Relaxed structures: P6/mmm TaB2(0001) on P-4m2 AlGaAs2(100) [zincblende (110)]

11 cells of TaB2(0001) on 4 of AlGaAs2(100), with [5-4-10] along [010]; the film is strained by +3.5% and −3.2% in the plane and +0.0% along its normal. The learned potential PET-MAD placed the film on the substrate, for up to three pairs of terminations. DFT then relaxed up to 6 Å on each side of the interface, with the rest of the substrate held and the rest of the film rigid, and the same atoms of each slab alone.

The interface (24 Al, 48 As, 88 B, 24 Ga and 44 Ta atoms), relaxed in r2SCAN+rVV10:
228
Lattice="7.9918 0 0 0 11.3438 0 0 0 50.4" pbc="T T F"
As 3.987 1.241 7.317
As 7.983 1.241 7.317
As 3.987 6.913 7.317
As 7.983 6.913 7.317
Al 1.989 2.427 7.974
Al 5.985 2.427 7.974
Al 1.989 8.099 7.974
Al 5.985 8.099 7.974
Ga 0 0.022 9.464
Ga 3.996 0.022 9.464
Ga 0 5.694 9.464
Ga 3.996 5.694 9.464
As 1.997 4.26 9.556
As 5.993 4.26 9.556
As 1.997 9.932 9.556
As 5.993 9.932 9.556
As 3.993 1.405 11.53
As 7.989 1.405 11.53
As 3.993 7.076 11.53
As 7.989 7.076 11.53
Al 1.996 2.828 11.556
Al 5.992 2.828 11.556
Al 1.996 8.499 11.556
Al 5.992 8.499 11.556
Ga 0 0 13.541
Ga 3.996 0 13.541
As 1.998 4.251 13.541
As 5.994 4.251 13.541
Ga 0 5.672 13.541
Ga 3.996 5.672 13.541
As 1.998 9.923 13.541
As 5.994 9.923 13.541
As 0 1.421 15.539
As 3.996 1.421 15.539
Al 1.998 2.836 15.539
Al 5.994 2.836 15.539
As 0 7.093 15.539
As 3.996 7.093 15.539
Al 1.998 8.508 15.539
Al 5.994 8.508 15.539
Ga 0 0 17.537
Ga 3.996 0 17.537
As 1.998 4.251 17.537
As 5.994 4.251 17.537
Ga 0 5.672 17.537
Ga 3.996 5.672 17.537
As 1.998 9.923 17.537
As 5.994 9.923 17.537
As 0 1.421 19.535
As 3.996 1.421 19.535
Al 1.998 2.836 19.535
Al 5.994 2.836 19.535
As 0 7.093 19.535
As 3.996 7.093 19.535
Al 1.998 8.508 19.535
Al 5.994 8.508 19.535
Ga 0 0 21.533
Ga 3.996 0 21.533
As 1.998 4.251 21.533
As 5.994 4.251 21.533
Ga 0 5.672 21.533
Ga 3.996 5.672 21.533
As 1.998 9.923 21.533
As 5.994 9.923 21.533
As 0 1.421 23.531
As 3.996 1.421 23.531
Al 1.998 2.836 23.531
Al 5.994 2.836 23.531
As 0 7.093 23.531
As 3.996 7.093 23.531
Al 1.998 8.508 23.531
Al 5.994 8.508 23.531
Ga 3.941 0.018 25.524
As 1.924 4.207 25.535
As 5.994 4.324 25.492
Ga 3.923 5.602 25.466
Ga 0.023 5.689 25.492
As 1.949 9.981 25.537
Ga 7.912 0.027 25.559
As 5.934 9.935 25.569
As 3.855 1.617 27.387
As 3.956 7.029 27.407
As 0.129 7.188 27.401
Al 5.883 2.969 27.495
Al 5.994 8.364 27.456
As 7.781 1.411 27.596
Al 1.771 2.883 27.601
Al 2.132 8.648 27.572
Ga 4.146 1.048 29.675
As 1.552 4.133 29.728
Ga 3.715 6.348 29.707
Ga 0.169 6.418 29.67
Ga 6.932 0.572 29.751
As 5.785 3.926 29.779
As 2.651 9.731 29.782
As 5.968 8.739 29.857
Ta 5.503 2.092 31.742
Ta 7.664 4.137 31.683
Ta 1.878 6.134 31.739
Ta 4.044 8.281 31.704
Ta 2.567 3.064 31.787
Ta 4.785 5.13 31.822
Ta 6.933 7.272 31.796
Ta 1.145 9.277 31.797
Ta 6.234 10.337 31.808
Ta 3.262 11.334 31.844
Ta 0.423 1.04 31.895
B 5.003 0.352 33.34
B 7.194 2.425 33.327
B 4.293 3.429 33.34
B 1.379 4.471 33.333
B 3.071 4.811 33.339
B 6.468 5.495 33.329
B 0.168 5.841 33.318
B 3.553 6.534 33.318
B 5.242 6.883 33.338
B 0.647 7.543 33.334
B 2.331 7.904 33.309
B 4.505 9.977 33.334
B 6.692 0.72 33.36
B 2.125 1.371 33.387
B 3.811 1.72 33.354
B 0.893 2.789 33.351
B 5.981 3.79 33.355
B 5.718 8.605 33.36
B 7.405 8.951 33.36
B 2.816 9.596 33.366
B 7.912 10.65 33.366
B 1.608 10.987 33.376
Ta 0.401 1.037 35
Ta 5.494 2.061 35.029
Ta 2.589 3.103 35.031
Ta 7.674 4.136 35.023
Ta 4.758 5.17 35.021
Ta 1.861 6.189 35.019
Ta 6.94 7.213 35.022
Ta 4.03 8.252 35.017
Ta 1.125 9.276 35.037
Ta 6.21 10.322 35.023
Ta 3.316 11.337 35.025
B 5.004 0.345 36.654
B 6.701 0.693 36.654
B 2.098 1.376 36.654
B 3.795 1.725 36.654
B 7.184 2.407 36.654
B 0.888 2.756 36.654
B 4.277 3.438 36.654
B 5.974 3.787 36.654
B 1.371 4.47 36.654
B 3.068 4.818 36.654
B 6.457 5.501 36.654
B 0.162 5.85 36.654
B 3.551 6.532 36.654
B 5.248 6.881 36.654
B 0.645 7.563 36.654
B 2.341 7.912 36.654
B 5.73 8.595 36.654
B 7.427 8.943 36.654
B 2.824 9.626 36.654
B 4.521 9.975 36.654
B 7.91 10.657 36.654
B 1.615 11.006 36.654
Ta 3.309 0.004 38.309
Ta 0.403 1.035 38.309
Ta 5.489 2.066 38.309
Ta 2.583 3.097 38.309
Ta 7.669 4.129 38.309
Ta 4.763 5.16 38.309
Ta 1.856 6.191 38.309
Ta 6.942 7.222 38.309
Ta 4.036 8.254 38.309
Ta 1.13 9.285 38.309
Ta 6.216 10.316 38.309
B 5.005 0.342 39.947
B 6.698 0.694 39.948
B 2.099 1.374 39.947
B 3.792 1.725 39.948
B 7.184 2.405 39.947
B 0.886 2.756 39.948
B 4.278 3.436 39.947
B 5.972 3.788 39.948
B 1.372 4.467 39.947
B 3.066 4.819 39.948
B 6.458 5.499 39.947
B 0.16 5.85 39.948
B 3.552 6.53 39.947
B 5.245 6.881 39.948
B 0.646 7.561 39.947
B 2.339 7.913 39.948
B 5.731 8.592 39.947
B 7.425 8.944 39.948
B 2.825 9.624 39.947
B 4.519 9.975 39.948
B 7.911 10.655 39.947
B 1.613 11.006 39.948
Ta 3.31 0 41.584
Ta 0.404 1.032 41.584
Ta 5.49 2.063 41.584
Ta 2.584 3.094 41.584
Ta 7.669 4.125 41.584
Ta 4.763 5.157 41.584
Ta 1.857 6.188 41.584
Ta 6.943 7.219 41.584
Ta 4.037 8.25 41.584
Ta 1.131 9.282 41.584
Ta 6.216 10.313 41.584
B 5.011 0.34 43.213
B 6.694 0.693 43.212
B 2.105 1.372 43.213
B 3.788 1.724 43.212
B 7.191 2.403 43.213
B 0.882 2.755 43.212
B 4.285 3.434 43.213
B 5.968 3.786 43.212
B 1.379 4.465 43.213
B 3.062 4.818 43.212
B 6.464 5.497 43.213
B 0.156 5.849 43.212
B 3.558 6.528 43.213
B 5.241 6.88 43.212
B 0.652 7.559 43.213
B 2.335 7.911 43.212
B 5.738 8.59 43.213
B 7.421 8.943 43.212
B 2.832 9.622 43.213
B 4.515 9.974 43.212
B 7.917 10.653 43.213
B 1.609 11.005 43.212

The strained slab of P6/mmm TaB2(0001) alone (88 B and 44 Ta atoms), relaxed in r2SCAN+rVV10:
132
Lattice="7.9918 0 0 0 11.3438 0 0 0 25.6" pbc="T T F"
Ta 3.184 0.172 7.134
Ta 0.278 1.203 7.134
Ta 5.364 2.234 7.134
Ta 2.458 3.265 7.134
Ta 7.543 4.297 7.134
Ta 4.637 5.328 7.134
Ta 1.731 6.359 7.134
Ta 6.817 7.39 7.134
Ta 3.911 8.422 7.134
Ta 1.005 9.453 7.134
Ta 6.09 10.484 7.134
B 4.884 0.511 8.639
B 6.57 0.864 8.638
B 1.978 1.542 8.639
B 3.664 1.895 8.638
B 7.064 2.574 8.639
B 0.758 2.926 8.638
B 4.157 3.605 8.639
B 5.844 3.957 8.638
B 1.251 4.636 8.639
B 2.938 4.989 8.638
B 6.337 5.667 8.639
B 0.032 6.02 8.638
B 3.431 6.699 8.639
B 5.117 7.051 8.638
B 0.525 7.73 8.639
B 2.211 8.082 8.638
B 5.611 8.761 8.639
B 7.297 9.114 8.638
B 2.704 9.792 8.639
B 4.391 10.145 8.638
B 7.79 10.824 8.639
B 1.485 11.176 8.638
Ta 3.184 0.172 10.307
Ta 0.278 1.203 10.307
Ta 5.364 2.234 10.307
Ta 2.458 3.265 10.307
Ta 7.544 4.297 10.307
Ta 4.638 5.328 10.307
Ta 1.731 6.359 10.307
Ta 6.817 7.39 10.307
Ta 3.911 8.422 10.307
Ta 1.005 9.453 10.307
Ta 6.09 10.484 10.307
B 4.879 0.513 11.958
B 6.576 0.862 11.959
B 1.973 1.544 11.958
B 3.67 1.893 11.959
B 7.059 2.575 11.958
B 0.763 2.924 11.959
B 4.152 3.607 11.958
B 5.849 3.955 11.959
B 1.246 4.638 11.958
B 2.943 4.987 11.959
B 6.332 5.669 11.958
B 0.037 6.018 11.959
B 3.426 6.701 11.958
B 5.123 7.049 11.959
B 0.52 7.732 11.958
B 2.216 8.08 11.959
B 5.605 8.763 11.958
B 7.302 9.112 11.959
B 2.699 9.794 11.958
B 4.396 10.143 11.959
B 7.785 10.825 11.958
B 1.49 11.174 11.959
Ta 3.184 0.172 13.614
Ta 0.278 1.203 13.614
Ta 5.364 2.234 13.614
Ta 2.458 3.266 13.614
Ta 7.544 4.297 13.614
Ta 4.638 5.328 13.614
Ta 1.731 6.359 13.614
Ta 6.817 7.391 13.614
Ta 3.911 8.422 13.614
Ta 1.005 9.453 13.614
Ta 6.091 10.484 13.614
B 4.88 0.511 15.252
B 6.573 0.862 15.253
B 1.974 1.542 15.252
B 3.667 1.893 15.253
B 7.059 2.573 15.252
B 0.761 2.925 15.253
B 4.153 3.604 15.252
B 5.847 3.956 15.253
B 1.247 4.636 15.252
B 2.941 4.987 15.253
B 6.333 5.667 15.252
B 0.035 6.018 15.253
B 3.427 6.698 15.252
B 5.12 7.05 15.253
B 0.521 7.73 15.252
B 2.214 8.081 15.253
B 5.606 8.761 15.252
B 7.3 9.112 15.253
B 2.7 9.792 15.252
B 4.394 10.143 15.253
B 7.786 10.823 15.252
B 1.488 11.175 15.253
Ta 3.185 0.169 16.889
Ta 0.279 1.2 16.889
Ta 5.365 2.231 16.889
Ta 2.459 3.262 16.889
Ta 7.544 4.294 16.889
Ta 4.638 5.325 16.889
Ta 1.732 6.356 16.889
Ta 6.818 7.387 16.889
Ta 3.912 8.419 16.889
Ta 1.006 9.45 16.889
Ta 6.091 10.481 16.889
B 4.886 0.509 18.517
B 6.569 0.861 18.517
B 1.98 1.54 18.517
B 3.663 1.892 18.517
B 7.066 2.571 18.517
B 0.757 2.924 18.517
B 4.16 3.602 18.517
B 5.843 3.955 18.517
B 1.254 4.634 18.517
B 2.937 4.986 18.517
B 6.339 5.665 18.517
B 0.031 6.017 18.517
B 3.433 6.696 18.517
B 5.116 7.048 18.517
B 0.527 7.727 18.517
B 2.21 8.08 18.517
B 5.613 8.759 18.517
B 7.296 9.111 18.517
B 2.707 9.79 18.517
B 4.39 10.142 18.517
B 7.792 10.821 18.517
B 1.484 11.174 18.517

The interface (24 Al, 48 As, 88 B, 24 Ga and 44 Ta atoms), relaxed in r2SCAN+rVV10:
228
Lattice="7.9918 0 0 0 11.3438 0 0 0 50.4" pbc="T T F"
As 1.995 4.082 7.299
As 5.991 4.082 7.299
As 1.995 9.754 7.299
As 5.991 9.754 7.299
Ga 3.993 5.254 7.991
Ga 7.989 5.254 7.991
Ga 3.993 10.925 7.991
Ga 7.989 10.925 7.991
Al 1.998 2.847 9.43
Al 5.994 2.847 9.43
Al 1.998 8.518 9.43
Al 5.994 8.518 9.43
As 3.994 1.431 9.548
As 7.99 1.431 9.548
As 3.994 7.103 9.548
As 7.99 7.103 9.548
As 2.001 4.216 11.503
As 5.997 4.216 11.503
Ga 0.004 5.654 11.546
Ga 3.999 5.654 11.546
As 2.001 9.888 11.503
As 5.997 9.888 11.503
Ga 0.004 11.325 11.546
Ga 3.999 11.325 11.546
As 0 1.421 13.524
As 3.996 1.421 13.524
Al 1.998 2.836 13.524
Al 5.994 2.836 13.524
As 0 7.093 13.524
As 3.996 7.093 13.524
Al 1.998 8.508 13.524
Al 5.994 8.508 13.524
Ga 0 0 15.522
Ga 3.996 0 15.522
As 1.998 4.251 15.522
As 5.994 4.251 15.522
Ga 0 5.672 15.522
Ga 3.996 5.672 15.522
As 1.998 9.923 15.522
As 5.994 9.923 15.522
As 0 1.421 17.52
As 3.996 1.421 17.52
Al 1.998 2.836 17.52
Al 5.994 2.836 17.52
As 0 7.093 17.52
As 3.996 7.093 17.52
Al 1.998 8.508 17.52
Al 5.994 8.508 17.52
Ga 0 0 19.518
Ga 3.996 0 19.518
As 1.998 4.251 19.518
As 5.994 4.251 19.518
Ga 0 5.672 19.518
Ga 3.996 5.672 19.518
As 1.998 9.923 19.518
As 5.994 9.923 19.518
As 0 1.421 21.516
As 3.996 1.421 21.516
Al 1.998 2.836 21.516
Al 5.994 2.836 21.516
As 0 7.093 21.516
As 3.996 7.093 21.516
Al 1.998 8.508 21.516
Al 5.994 8.508 21.516
Ga 0 0 23.514
Ga 3.996 0 23.514
As 1.998 4.251 23.514
As 5.994 4.251 23.514
Ga 0 5.672 23.514
Ga 3.996 5.672 23.514
As 1.998 9.923 23.514
As 5.994 9.923 23.514
As 0.023 1.414 25.518
Al 2.033 2.788 25.486
Al 6.005 2.788 25.477
As 7.949 7.084 25.513
As 4.03 7.188 25.494
Al 1.955 8.486 25.497
As 4.021 1.364 25.552
Al 6.034 8.594 25.555
As 2.046 4.327 27.36
Ga 4.09 5.681 27.383
As 5.967 4.135 27.482
Ga 7.962 5.607 27.462
As 1.915 9.883 27.482
Ga 3.925 11.251 27.549
As 6.072 9.964 27.616
Ga 0.02 0.192 27.663
Al 5.342 3.119 29.666
Al 2.363 3.878 29.682
As 0.159 6.591 29.738
Al 6.74 8.827 29.702
Al 2.183 9.001 29.725
As 3.426 0.806 29.813
As 0.002 1.773 29.757
As 4.322 6.349 29.775
Ta 1.926 2.271 31.735
Ta 4.117 4.435 31.725
Ta 6.281 6.471 31.677
Ta 7.731 0.216 31.808
Ta 7.047 3.302 31.803
Ta 1.188 5.435 31.789
Ta 3.393 7.526 31.813
Ta 0.492 8.482 31.793
Ta 2.703 10.584 31.835
Ta 4.864 1.303 31.858
Ta 5.564 9.587 31.921
B 1.458 0.59 33.342
B 3.644 2.678 33.327
B 0.74 3.697 33.34
B 2.429 4.04 33.334
B 5.818 4.739 33.304
B 7.502 5.087 33.322
B 2.912 5.76 33.34
B 4.601 6.113 33.339
B 3.152 0.972 33.382
B 6.572 1.637 33.377
B 0.259 1.972 33.362
B 5.336 3.043 33.356
B 7.987 6.779 33.354
B 1.691 7.134 33.353
B 5.085 7.806 33.354
B 6.777 8.154 33.351
B 2.17 8.851 33.372
B 3.853 9.218 33.402
B 7.28 9.851 33.386
B 0.971 10.22 33.355
B 4.355 10.944 33.407
B 6.058 11.287 33.395
Ta 7.757 0.269 35.031
Ta 1.945 2.329 35.036
Ta 7.028 3.365 35.039
Ta 4.117 4.39 35.026
Ta 1.224 5.405 35.024
Ta 6.3 6.445 35.035
Ta 0.486 8.503 35.048
Ta 5.576 9.536 35.023
Ta 2.655 10.588 35.041
Ta 4.854 1.308 35.054
Ta 3.387 7.482 35.05
B 1.456 0.606 36.668
B 3.153 0.954 36.669
B 6.542 1.637 36.668
B 0.247 1.985 36.669
B 3.636 2.668 36.668
B 5.333 3.017 36.669
B 0.73 3.699 36.668
B 2.427 4.048 36.669
B 5.816 4.731 36.668
B 7.512 5.079 36.669
B 2.909 5.762 36.668
B 4.606 6.11 36.669
B 0.003 6.793 36.668
B 1.7 7.142 36.669
B 5.089 7.824 36.668
B 6.786 8.173 36.669
B 2.183 8.855 36.668
B 3.88 9.204 36.669
B 7.269 9.887 36.668
B 0.974 10.235 36.669
B 4.362 10.918 36.668
B 6.059 11.267 36.669
Ta 7.754 0.264 38.324
Ta 4.848 1.296 38.324
Ta 1.942 2.327 38.324
Ta 7.027 3.358 38.324
Ta 4.121 4.389 38.324
Ta 1.215 5.421 38.324
Ta 6.301 6.452 38.324
Ta 3.395 7.483 38.324
Ta 0.488 8.514 38.324
Ta 5.574 9.546 38.324
Ta 2.668 10.577 38.324
B 1.457 0.603 39.962
B 3.151 0.955 39.963
B 6.543 1.635 39.962
B 0.245 1.986 39.963
B 3.637 2.666 39.962
B 5.33 3.017 39.963
B 0.731 3.697 39.962
B 2.424 4.048 39.963
B 5.816 4.728 39.962
B 7.51 5.08 39.963
B 2.91 5.76 39.962
B 4.604 6.111 39.963
B 0.004 6.791 39.962
B 1.698 7.142 39.963
B 5.09 7.822 39.962
B 6.784 8.173 39.963
B 2.184 8.853 39.962
B 3.877 9.205 39.963
B 7.27 9.884 39.962
B 0.971 10.236 39.963
B 4.364 10.916 39.962
B 6.057 11.267 39.963
Ta 7.755 0.261 41.599
Ta 4.848 1.292 41.599
Ta 1.942 2.324 41.599
Ta 7.028 3.355 41.599
Ta 4.122 4.386 41.599
Ta 1.216 5.417 41.599
Ta 6.301 6.449 41.599
Ta 3.395 7.48 41.599
Ta 0.489 8.511 41.599
Ta 5.575 9.542 41.599
Ta 2.669 10.574 41.599
B 1.464 0.601 43.228
B 3.147 0.954 43.227
B 6.55 1.633 43.228
B 0.241 1.985 43.227
B 3.643 2.664 43.228
B 5.327 3.016 43.227
B 0.737 3.695 43.228
B 2.42 4.047 43.227
B 5.823 4.726 43.228
B 7.506 5.079 43.227
B 2.917 5.758 43.228
B 4.6 6.11 43.227
B 0.011 6.789 43.228
B 1.694 7.141 43.227
B 5.096 7.82 43.228
B 6.78 8.172 43.227
B 2.19 8.851 43.228
B 3.873 9.204 43.227
B 7.276 9.883 43.228
B 0.967 10.235 43.227
B 4.37 10.914 43.228
B 6.053 11.266 43.227

The interface (24 Al, 48 As, 88 B, 24 Ga and 44 Ta atoms), relaxed in r2SCAN+rVV10:
228
Lattice="7.9918 0 0 0 11.3438 0 0 0 50.4" pbc="T T F"
As 1.995 4.082 7.384
As 5.991 4.082 7.384
As 1.995 9.754 7.384
As 5.991 9.754 7.384
Ga 3.993 5.254 8.076
Ga 7.989 5.254 8.076
Ga 3.993 10.925 8.076
Ga 7.989 10.925 8.076
Al 1.998 2.847 9.515
Al 5.994 2.847 9.515
Al 1.998 8.518 9.515
Al 5.994 8.518 9.515
As 3.994 1.431 9.633
As 7.99 1.431 9.633
As 3.994 7.103 9.633
As 7.99 7.103 9.633
As 2.001 4.216 11.588
As 5.997 4.216 11.588
Ga 0.004 5.654 11.631
Ga 3.999 5.654 11.631
As 2.001 9.888 11.588
As 5.997 9.888 11.588
Ga 0.004 11.325 11.631
Ga 3.999 11.325 11.631
As 0 1.421 13.609
As 3.996 1.421 13.609
Al 1.998 2.836 13.609
Al 5.994 2.836 13.609
As 0 7.093 13.609
As 3.996 7.093 13.609
Al 1.998 8.508 13.609
Al 5.994 8.508 13.609
Ga 0 0 15.607
Ga 3.996 0 15.607
As 1.998 4.251 15.607
As 5.994 4.251 15.607
Ga 0 5.672 15.607
Ga 3.996 5.672 15.607
As 1.998 9.923 15.607
As 5.994 9.923 15.607
As 0 1.421 17.605
As 3.996 1.421 17.605
Al 1.998 2.836 17.605
Al 5.994 2.836 17.605
As 0 7.093 17.605
As 3.996 7.093 17.605
Al 1.998 8.508 17.605
Al 5.994 8.508 17.605
Ga 0 0 19.603
Ga 3.996 0 19.603
As 1.998 4.251 19.603
As 5.994 4.251 19.603
Ga 0 5.672 19.603
Ga 3.996 5.672 19.603
As 1.998 9.923 19.603
As 5.994 9.923 19.603
As 0 1.421 21.601
As 3.996 1.421 21.601
Al 1.998 2.836 21.601
Al 5.994 2.836 21.601
As 0 7.093 21.601
As 3.996 7.093 21.601
Al 1.998 8.508 21.601
Al 5.994 8.508 21.601
Ga 0 0 23.599
Ga 3.996 0 23.599
As 1.998 4.251 23.599
As 5.994 4.251 23.599
Ga 0 5.672 23.599
Ga 3.996 5.672 23.599
As 1.998 9.923 23.599
As 5.994 9.923 23.599
As 7.975 1.487 25.533
As 3.977 1.45 25.584
Al 1.993 2.875 25.633
Al 5.959 2.859 25.597
As 3.967 7.017 25.644
As 0.018 7.11 25.579
Al 5.954 8.435 25.557
Al 2.03 8.501 25.594
Ga 7.947 11.253 27.352
Ga 7.966 5.656 27.537
As 5.969 9.902 27.482
As 2.015 10.021 27.511
Ga 4.059 0.023 27.567
As 5.989 4.295 27.579
As 1.92 4.199 27.722
Ga 3.928 5.598 27.7
As 7.811 1.153 29.372
As 4.098 1.647 29.428
As 7.901 7.205 29.417
As 3.915 7.405 29.39
Al 1.855 8.691 29.517
Al 1.808 2.609 29.629
Al 6.144 2.972 29.602
Al 6.004 8.749 29.617
B 7.618 0.269 31.393
B 4.662 1.257 31.491
B 5.643 4.703 31.548
B 7.832 6.758 31.488
B 3.239 7.397 31.51
B 7.111 9.866 31.544
B 6.854 3.362 31.604
B 0.587 3.689 31.579
B 3.946 4.357 31.616
B 1.084 5.337 31.633
B 2.749 5.68 31.629
B 4.945 7.765 31.569
B 0.32 8.529 31.648
B 2 8.871 31.633
B 5.406 9.517 31.555
B 2.509 10.574 31.557
B 4.175 10.875 31.592
B 1.339 0.604 31.655
B 6.359 1.666 31.701
B 1.777 2.332 31.733
B 3.443 2.685 31.663
B 6.112 6.395 31.665
Ta 7.335 5.09 33.245
Ta 1.527 7.092 33.221
Ta 3.718 9.168 33.248
Ta 0.809 10.241 33.248
Ta 5.897 11.242 33.185
Ta 3.015 0.92 33.301
Ta 0.075 1.938 33.252
Ta 5.16 2.982 33.29
Ta 4.428 6.075 33.292
Ta 6.633 8.136 33.264
Ta 2.253 4.035 33.362
B 7.575 0.248 34.869
B 1.291 0.584 34.9
B 4.691 1.257 34.881
B 6.379 1.612 34.901
B 1.774 2.29 34.911
B 3.476 2.644 34.912
B 6.858 3.327 34.88
B 0.554 3.68 34.897
B 3.958 4.364 34.913
B 5.655 4.717 34.892
B 1.042 5.399 34.892
B 2.739 5.758 34.913
B 6.136 6.427 34.899
B 7.837 6.779 34.884
B 3.227 7.464 34.872
B 4.931 7.804 34.881
B 0.317 8.506 34.87
B 2.015 8.84 34.868
B 5.415 9.524 34.86
B 7.106 9.874 34.873
B 2.508 10.546 34.879
B 4.215 10.883 34.878
Ta 2.988 0.928 36.54
Ta 0.082 1.959 36.54
Ta 5.168 2.991 36.54
Ta 2.262 4.022 36.54
Ta 7.348 5.053 36.54
Ta 4.441 6.084 36.54
Ta 1.535 7.116 36.54
Ta 6.621 8.147 36.54
Ta 3.715 9.178 36.54
Ta 0.809 10.209 36.54
Ta 5.894 11.241 36.54
B 7.589 0.238 38.195
B 1.294 0.587 38.196
B 4.683 1.269 38.195
B 6.38 1.618 38.196
B 1.777 2.3 38.195
B 3.473 2.649 38.196
B 6.862 3.332 38.195
B 0.567 3.68 38.196
B 3.956 4.363 38.195
B 5.653 4.712 38.196
B 1.05 5.394 38.195
B 2.747 5.743 38.196
B 6.136 6.425 38.195
B 7.833 6.774 38.196
B 3.23 7.457 38.195
B 4.926 7.805 38.196
B 0.324 8.488 38.195
B 2.02 8.837 38.196
B 5.409 9.519 38.195
B 7.106 9.868 38.196
B 2.503 10.55 38.195
B 4.2 10.899 38.196
Ta 2.989 0.926 39.848
Ta 0.082 1.958 39.848
Ta 5.168 2.989 39.848
Ta 2.262 4.02 39.848
Ta 7.348 5.051 39.848
Ta 4.442 6.083 39.848
Ta 1.536 7.114 39.848
Ta 6.621 8.145 39.848
Ta 3.715 9.176 39.848
Ta 0.809 10.208 39.848
Ta 5.895 11.239 39.848
B 7.588 0.236 41.511
B 1.292 0.587 41.512
B 4.681 1.267 41.511
B 6.378 1.618 41.512
B 1.775 2.299 41.511
B 3.472 2.649 41.512
B 6.861 3.33 41.511
B 0.566 3.681 41.512
B 3.955 4.361 41.511
B 5.652 4.712 41.512
B 1.049 5.392 41.511
B 2.745 5.743 41.512
B 6.135 6.423 41.511
B 7.831 6.774 41.512
B 3.228 7.455 41.511
B 4.925 7.806 41.512
B 0.322 8.486 41.511
B 2.019 8.837 41.512
B 5.408 9.517 41.511
B 7.104 9.868 41.512
B 2.502 10.549 41.511
B 4.198 10.899 41.512
Ta 2.989 0.927 43.071
Ta 0.083 1.959 43.071
Ta 5.168 2.99 43.071
Ta 2.262 4.021 43.071
Ta 7.348 5.052 43.071
Ta 4.442 6.084 43.071
Ta 1.536 7.115 43.071
Ta 6.621 8.146 43.071
Ta 3.715 9.177 43.071
Ta 0.809 10.209 43.071
Ta 5.895 11.24 43.071

The strained slab of P6/mmm TaB2(0001) alone (88 B and 44 Ta atoms), relaxed in r2SCAN+rVV10:
132
Lattice="7.9918 0 0 0 11.3438 0 0 0 25.6" pbc="T T F"
B 7.57 0.243 7.072
B 1.272 0.596 7.072
B 4.664 1.274 7.072
B 6.357 1.627 7.072
B 1.758 2.305 7.072
B 3.451 2.659 7.072
B 6.844 3.337 7.072
B 0.545 3.689 7.072
B 3.938 4.368 7.072
B 5.631 4.721 7.072
B 1.031 5.399 7.072
B 2.724 5.752 7.072
B 6.117 6.43 7.072
B 7.81 6.784 7.072
B 3.211 7.461 7.072
B 4.905 7.815 7.072
B 0.305 8.493 7.072
B 1.998 8.846 7.072
B 5.39 9.524 7.072
B 7.084 9.877 7.072
B 2.484 10.555 7.072
B 4.178 10.908 7.073
Ta 2.968 0.935 8.727
Ta 0.062 1.966 8.727
Ta 5.147 2.997 8.727
Ta 2.241 4.029 8.727
Ta 7.327 5.06 8.727
Ta 4.421 6.091 8.727
Ta 1.515 7.122 8.727
Ta 6.601 8.154 8.727
Ta 3.695 9.185 8.727
Ta 0.788 10.216 8.727
Ta 5.874 11.248 8.727
B 7.569 0.246 10.336
B 1.273 0.593 10.336
B 4.662 1.277 10.336
B 6.359 1.624 10.336
B 1.756 2.308 10.336
B 3.453 2.655 10.336
B 6.842 3.34 10.336
B 0.547 3.687 10.336
B 3.936 4.371 10.336
B 5.633 4.718 10.336
B 1.03 5.402 10.336
B 2.727 5.749 10.336
B 6.116 6.434 10.336
B 7.812 6.78 10.336
B 3.209 7.465 10.336
B 4.906 7.811 10.336
B 0.303 8.496 10.336
B 2 8.843 10.336
B 5.389 9.527 10.336
B 7.086 9.874 10.336
B 2.483 10.559 10.336
B 4.179 10.905 10.336
Ta 2.968 0.935 11.986
Ta 0.062 1.966 11.986
Ta 5.148 2.998 11.986
Ta 2.241 4.029 11.986
Ta 7.327 5.06 11.986
Ta 4.421 6.091 11.986
Ta 1.515 7.123 11.986
Ta 6.601 8.154 11.986
Ta 3.695 9.185 11.986
Ta 0.788 10.216 11.986
Ta 5.874 11.248 11.986
B 7.569 0.245 13.642
B 1.274 0.594 13.642
B 4.662 1.276 13.642
B 6.359 1.625 13.642
B 1.756 2.307 13.642
B 3.453 2.656 13.642
B 6.842 3.339 13.642
B 0.547 3.687 13.642
B 3.936 4.37 13.642
B 5.633 4.719 13.642
B 1.03 5.401 13.642
B 2.727 5.75 13.642
B 6.115 6.432 13.642
B 7.812 6.781 13.642
B 3.209 7.464 13.642
B 4.906 7.812 13.642
B 0.303 8.495 13.642
B 2 8.844 13.642
B 5.389 9.526 13.642
B 7.086 9.875 13.642
B 2.483 10.557 13.642
B 4.18 10.906 13.642
Ta 2.968 0.933 15.294
Ta 0.062 1.965 15.294
Ta 5.148 2.996 15.294
Ta 2.242 4.027 15.294
Ta 7.327 5.058 15.294
Ta 4.421 6.09 15.294
Ta 1.515 7.121 15.294
Ta 6.601 8.152 15.294
Ta 3.695 9.183 15.294
Ta 0.789 10.215 15.294
Ta 5.874 11.246 15.294
B 7.567 0.243 16.958
B 1.272 0.594 16.959
B 4.661 1.274 16.958
B 6.358 1.625 16.959
B 1.755 2.305 16.958
B 3.452 2.656 16.959
B 6.841 3.337 16.958
B 0.545 3.688 16.959
B 3.935 4.368 16.958
B 5.631 4.719 16.959
B 1.028 5.399 16.958
B 2.725 5.75 16.959
B 6.114 6.431 16.958
B 7.811 6.781 16.959
B 3.208 7.462 16.958
B 4.905 7.813 16.959
B 0.302 8.493 16.958
B 1.998 8.844 16.959
B 5.388 9.524 16.958
B 7.084 9.875 16.959
B 2.482 10.556 16.958
B 4.178 10.906 16.959
Ta 2.968 0.934 18.517
Ta 0.062 1.966 18.517
Ta 5.148 2.997 18.517
Ta 2.242 4.028 18.517
Ta 7.328 5.059 18.517
Ta 4.421 6.091 18.517
Ta 1.515 7.122 18.517
Ta 6.601 8.153 18.517
Ta 3.695 9.184 18.517
Ta 0.789 10.216 18.517
Ta 5.875 11.247 18.517
